Relaxed structures: Pnma SrZrO3(001) on Fddd Ag2SO4(011)

1 cell of SrZrO3(001) on 1 of Ag2SO4(011), with [100] along [100]; the film is strained by −0.9% and −1.3% in the plane and +0.9% along its normal. The learned potential PET-MAD placed the film on the substrate, for up to three pairs of terminations. DFT then relaxed up to 6 Å on each side of the interface, with the rest of the substrate held and the rest of the film rigid, and the same atoms of each slab alone.

The interface (20 Ag, 82 O, 10 S, 14 Sr and 14 Zr atoms), relaxed in r2SCAN+rVV10:
140
Lattice="5.7743 0 0 0 8.098 0 0 0 53.76" pbc="T T F"
O 3.51 0.457 7.461
O 3.679 4.506 7.459
Ag 1.54 1.268 7.83
Ag 5.655 5.317 7.825
O 5.27 1.856 8.402
O 1.922 5.903 8.409
S 4.416 0.644 8.604
S 2.78 4.694 8.607
O 1.896 3.509 8.763
O 5.301 7.558 8.755
O 3.641 0.815 9.875
O 3.562 4.867 9.873
Ag 5.603 3.493 10.129
Ag 1.594 7.54 10.129
Ag 2.846 2.67 11.126
Ag 4.365 6.719 11.126
O 0.85 1.332 11.421
O 0.593 5.382 11.421
O 4.93 2.666 12.497
O 2.288 6.715 12.497
S 0 1.453 12.635
S 1.444 5.502 12.635
O 4.93 0.24 12.773
O 2.288 4.29 12.773
O 0.844 1.578 13.849
O 0.6 5.627 13.849
Ag 2.887 0.299 14.069
Ag 4.331 4.348 14.069
Ag 1.444 3.473 15.157
Ag 0 7.522 15.157
O 3.487 2.194 15.376
O 3.731 6.243 15.376
O 5.175 3.531 16.453
O 2.043 7.58 16.453
S 4.331 2.318 16.591
S 2.887 6.367 16.591
O 5.175 1.106 16.728
O 2.043 5.155 16.728
O 3.487 2.443 17.805
O 3.731 6.492 17.805
Ag 1.444 1.164 18.025
Ag 0 5.213 18.025
Ag 4.331 0.289 19.112
Ag 2.887 4.338 19.112
O 0.844 3.059 19.332
O 0.6 7.108 19.332
O 2.288 0.347 20.408
O 4.93 4.396 20.408
S 0 3.184 20.546
S 1.444 7.233 20.546
O 4.93 1.971 20.684
O 2.288 6.02 20.684
O 0.862 3.256 21.761
O 0.582 7.364 21.75
Ag 3.106 2.092 22.103
Ag 4.223 6.158 22.095
Ag 1.172 5.222 22.959
Ag 0.179 1.342 23.123
O 2.808 3.726 23.869
O 4.582 7.864 23.976
O 2.462 0.954 24.073
O 4.871 4.913 24.112
O 2.559 6.643 24.207
S 3.235 7.896 24.595
S 3.957 3.978 24.794
O 4.628 2.68 25.058
Ag 1.245 2.62 25.374
Ag 0.607 6.386 25.466
O 3.457 4.559 26.067
O 3.355 7.984 26.071
O 0.42 4.45 26.818
O 0.341 0.062 26.857
O 2.269 2.241 27.508
Sr 4.855 2.198 27.616
Zr 1.973 0.23 27.944
Sr 4.762 6.28 27.928
Zr 2.011 4.259 27.976
O 2.273 6.292 28.28
O 3.835 0.461 29.099
O 3.865 4.008 29.089
O 0.991 0.507 29.664
O 1.012 3.986 29.674
O 5.162 6.288 30.37
Zr 5.01 0.22 30.794
Sr 2.327 2.233 30.823
Zr 5.015 4.259 30.8
Sr 1.96 6.297 30.862
O 4.91 2.24 31.259
O 3.386 4.585 32.064
O 3.385 7.995 32.068
O 0.489 4.592 32.472
O 0.489 7.988 32.472
O 2.031 2.241 33.275
Zr 2.136 0.217 33.728
Zr 2.137 4.265 33.728
Sr 4.858 6.29 33.698
Sr 5.188 2.241 33.758
O 2.241 6.29 34.18
O 3.784 0.543 34.984
O 3.783 3.939 34.984
O 0.897 0.543 35.389
O 0.896 3.939 35.388
O 5.129 6.29 36.191
Zr 5.024 0.216 36.644
Sr 2.301 2.241 36.614
Zr 5.024 4.265 36.644
Sr 1.971 6.29 36.673
O 4.918 2.241 37.097
O 3.377 4.593 37.9
O 3.376 7.987 37.901
O 0.489 4.592 38.305
O 0.489 7.988 38.305
O 2.031 2.241 39.107
Sr 4.858 6.29 39.531
Zr 2.136 0.217 39.56
Sr 5.188 2.241 39.59
Zr 2.137 4.265 39.56
O 2.241 6.29 40.013
O 3.784 0.543 40.816
O 3.783 3.939 40.817
O 0.897 0.543 41.221
O 0.896 3.939 41.22
O 5.131 6.291 42.055
Zr 5.061 0.224 42.501
Sr 2.303 2.243 42.453
Zr 5.061 4.26 42.5
Sr 1.958 6.292 42.456
O 4.842 2.242 42.936
O 3.266 4.539 43.611
O 3.268 8.039 43.614
O 0.483 0.009 44.157
O 0.482 4.475 44.157
Zr 2.378 0.165 45.363
O 1.947 2.243 45.371
Sr 5.192 2.244 45.414
Zr 2.378 4.321 45.363
Sr 5.169 6.294 45.58
O 1.905 6.292 45.864
O 4.058 0.273 46.304
O 4.057 4.212 46.304

The strained slab of Pnma SrZrO3(001) alone (42 O, 14 Sr and 14 Zr atoms), relaxed in r2SCAN+rVV10:
70
Lattice="5.7743 0 0 0 8.098 0 0 0 33.6" pbc="T T F"
O 0.252 0.167 7.141
O 0.252 4.324 7.142
O 2.406 2.245 7.584
Sr 4.916 2.247 7.872
Sr 4.893 6.295 8.027
Zr 1.931 0.274 8.082
Zr 1.932 4.218 8.083
O 2.36 6.295 8.075
O 3.821 0.428 9.293
O 3.821 4.061 9.291
O 1.04 0.5 9.832
O 1.042 3.992 9.832
O 5.249 6.295 10.5
Zr 5.024 0.214 10.947
Zr 5.025 4.279 10.946
Sr 2.352 2.246 10.983
Sr 2.006 6.295 10.999
O 4.945 2.246 11.388
O 3.428 4.612 12.234
O 3.428 7.976 12.235
O 0.525 4.596 12.627
O 0.525 7.992 12.627
O 2.067 2.245 13.43
Zr 2.172 0.221 13.883
Sr 5.224 2.245 13.913
Zr 2.172 4.269 13.883
Sr 4.894 6.294 13.853
O 2.277 6.294 14.335
O 3.82 0.547 15.139
O 3.819 3.943 15.139
O 0.933 0.547 15.544
O 0.932 3.943 15.543
O 5.165 6.294 16.346
Zr 5.059 0.221 16.799
Sr 2.337 2.245 16.77
Zr 5.059 4.269 16.799
Sr 2.007 6.294 16.828
O 4.954 2.245 17.252
O 3.413 4.598 18.055
O 3.412 7.991 18.056
O 0.525 4.596 18.46
O 0.525 7.992 18.46
O 2.067 2.245 19.262
Zr 2.172 0.221 19.715
Sr 5.224 2.245 19.745
Zr 2.172 4.269 19.715
Sr 4.894 6.294 19.686
O 2.277 6.294 20.168
O 3.82 0.547 20.971
O 3.819 3.943 20.972
O 0.933 0.547 21.376
O 0.932 3.943 21.375
O 5.167 6.295 22.21
Sr 2.339 2.247 22.608
Sr 1.994 6.296 22.611
Zr 5.096 0.228 22.655
Zr 5.096 4.265 22.655
O 4.878 2.246 23.091
O 3.302 4.543 23.766
O 3.304 8.043 23.769
O 0.519 0.013 24.311
O 0.518 4.479 24.312
Zr 2.414 0.169 25.518
O 1.983 2.247 25.526
Zr 2.414 4.325 25.518
Sr 5.228 2.248 25.569
Sr 5.205 6.298 25.735
O 1.941 6.296 26.019
O 4.094 0.277 26.459
O 4.093 4.216 26.459

The interface (20 Ag, 82 O, 10 S, 14 Sr and 14 Zr atoms), relaxed in r2SCAN+rVV10:
140
Lattice="5.7743 0 0 0 8.098 0 0 0 53.76" pbc="T T F"
O 3.51 0.457 7.217
O 3.679 4.506 7.215
Ag 1.54 1.268 7.586
Ag 5.655 5.317 7.581
O 5.27 1.856 8.158
O 1.922 5.903 8.165
S 4.416 0.644 8.36
S 2.78 4.694 8.363
O 1.896 3.509 8.519
O 5.301 7.558 8.511
O 3.641 0.815 9.631
O 3.562 4.867 9.63
Ag 5.603 3.493 9.885
Ag 1.594 7.54 9.886
Ag 2.846 2.67 10.883
Ag 4.365 6.719 10.882
O 0.85 1.332 11.177
O 0.593 5.382 11.178
O 4.93 2.666 12.254
O 2.288 6.715 12.254
S 0 1.453 12.391
S 1.444 5.502 12.391
O 4.93 0.24 12.529
O 2.288 4.29 12.529
O 0.844 1.578 13.605
O 0.6 5.627 13.605
Ag 2.887 0.299 13.825
Ag 4.331 4.348 13.825
Ag 1.444 3.473 14.913
Ag 0 7.522 14.913
O 3.487 2.194 15.133
O 3.731 6.243 15.133
O 5.175 3.531 16.209
O 2.043 7.58 16.209
S 4.331 2.318 16.347
S 2.887 6.367 16.347
O 5.175 1.106 16.485
O 2.043 5.155 16.485
O 3.487 2.443 17.561
O 3.731 6.492 17.561
Ag 1.444 1.164 17.781
Ag 0 5.213 17.781
Ag 4.331 0.289 18.868
Ag 2.887 4.338 18.868
O 0.844 3.059 19.088
O 0.6 7.108 19.088
O 2.288 0.347 20.165
O 4.93 4.396 20.165
S 0 3.184 20.302
S 1.444 7.233 20.302
O 4.93 1.971 20.44
O 2.288 6.02 20.44
O 0.861 3.309 21.502
O 0.587 7.318 21.51
Ag 2.863 2.026 21.842
Ag 4.224 6.13 21.814
Ag 5.398 1.02 22.682
Ag 1.633 5.194 22.821
O 3.26 3.679 23.647
O 3.776 7.785 23.686
O 1.757 0.986 23.796
O 5.177 5.133 23.784
O 5.391 2.732 24.193
S 4.541 3.915 24.379
S 2.535 8.022 24.488
O 1.812 6.74 24.563
Ag 1.664 2.935 25.264
Ag 5.319 6.908 25.287
O 4.339 4.156 25.818
O 2.841 0.417 25.852
O 5.576 0.021 27.011
O 1.65 3.958 27.114
O 3.384 6.147 27.755
Zr 3.796 0.013 27.949
Zr 3.45 4.116 27.981
Sr 0.657 2.017 28.129
Sr 0.834 6.138 28.104
O 3.765 2.081 28.232
O 5.213 4.394 29.24
O 2.098 8.067 29.388
O 4.926 7.813 29.592
O 2.414 4.245 29.737
O 0.666 2.086 30.561
Sr 3.504 2.062 30.877
Zr 0.674 4.095 30.935
Sr 3.644 6.095 30.886
Zr 0.685 0.064 30.962
O 0.768 6.131 31.31
O 4.804 3.847 32.17
O 4.865 0.399 32.273
O 1.93 0.385 32.593
O 1.93 3.781 32.593
O 3.472 6.132 33.395
Zr 3.577 0.058 33.848
Sr 0.525 2.083 33.819
Zr 3.577 4.108 33.848
Sr 0.855 6.132 33.878
O 3.682 2.083 34.3
O 5.225 4.434 35.104
O 5.224 7.83 35.104
O 2.338 4.434 35.509
O 2.337 7.83 35.508
O 0.795 2.083 36.312
Sr 3.742 6.132 36.735
Zr 0.69 0.058 36.764
Sr 3.412 2.083 36.794
Zr 0.69 4.107 36.764
O 0.585 6.132 37.217
O 4.818 0.387 38.02
O 4.817 3.78 38.021
O 1.93 0.385 38.425
O 1.93 3.781 38.425
O 3.472 6.132 39.227
Zr 3.577 0.058 39.68
Sr 0.525 2.083 39.651
Zr 3.577 4.108 39.681
Sr 0.855 6.132 39.71
O 3.682 2.083 40.133
O 5.225 4.434 40.936
O 5.224 7.83 40.937
O 2.338 4.434 41.341
O 2.337 7.83 41.34
O 0.695 2.092 42.146
Zr 0.667 0.062 42.598
Sr 3.501 2.044 42.59
Zr 0.735 4.105 42.612
Sr 3.71 6.137 42.618
O 0.628 6.133 43.03
O 4.704 3.889 43.728
O 2.17 0.487 43.971
O 5.007 0.278 44.098
O 1.879 3.831 44.34
O 3.473 6.135 45.352
Zr 3.781 4.058 45.474
Sr 0.706 6.103 45.514
Zr 3.256 0.117 45.555
Sr 0.581 2.04 45.627
O 3.677 2.063 45.973
O 5.44 4.204 46.464
O 1.608 8.09 46.572

The strained slab of Pnma SrZrO3(001) alone (42 O, 14 Sr and 14 Zr atoms), relaxed in r2SCAN+rVV10:
70
Lattice="5.7743 0 0 0 8.098 0 0 0 33.6" pbc="T T F"
O 5.57 0.124 7.014
O 1.736 4.016 7.082
O 3.487 6.163 7.588
Sr 0.825 6.18 7.941
Zr 3.914 0.006 8.011
Sr 0.693 2.123 8.052
Zr 3.39 4.16 8.066
O 3.697 2.089 8.198
O 5.291 4.4 9.217
O 2.154 7.955 9.454
O 4.973 7.753 9.624
O 2.46 4.327 9.807
O 0.764 2.091 10.529
Sr 3.473 2.076 10.934
Zr 0.667 4.117 10.944
Zr 0.729 0.063 10.968
Sr 3.655 6.149 10.962
O 0.735 6.133 11.399
O 4.824 3.819 12.185
O 4.876 0.422 12.277
O 1.955 0.39 12.616
O 1.954 3.786 12.616
O 3.497 6.137 13.418
Sr 0.55 2.088 13.842
Zr 3.602 0.063 13.871
Zr 3.602 4.113 13.871
Sr 0.879 6.137 13.901
O 3.706 2.088 14.323
O 5.25 4.439 15.127
O 5.248 7.835 15.127
O 2.363 4.439 15.532
O 2.361 7.835 15.531
O 0.82 2.088 16.334
Zr 0.715 0.063 16.787
Sr 3.437 2.088 16.817
Zr 0.715 4.112 16.787
Sr 3.767 6.137 16.758
O 0.609 6.137 17.24
O 4.843 0.392 18.043
O 4.841 3.785 18.044
O 1.955 0.39 18.448
O 1.954 3.786 18.448
O 3.497 6.137 19.25
Zr 3.602 0.063 19.703
Sr 0.55 2.088 19.674
Zr 3.602 4.113 19.704
Sr 0.879 6.137 19.733
O 3.706 2.088 20.156
O 5.25 4.439 20.959
O 5.248 7.835 20.96
O 2.363 4.439 21.364
O 2.361 7.835 21.363
O 0.72 2.097 22.169
Zr 0.692 0.067 22.621
Sr 3.525 2.05 22.613
Zr 0.76 4.11 22.635
Sr 3.735 6.142 22.641
O 0.652 6.138 23.053
O 4.729 3.894 23.751
O 2.194 0.492 23.994
O 5.032 0.283 24.121
O 1.904 3.836 24.363
O 3.498 6.14 25.375
Zr 3.806 4.063 25.497
Sr 0.731 6.108 25.537
Zr 3.281 0.122 25.578
Sr 0.606 2.045 25.65
O 3.701 2.068 25.996
O 5.464 4.209 26.486
O 1.632 8.095 26.595
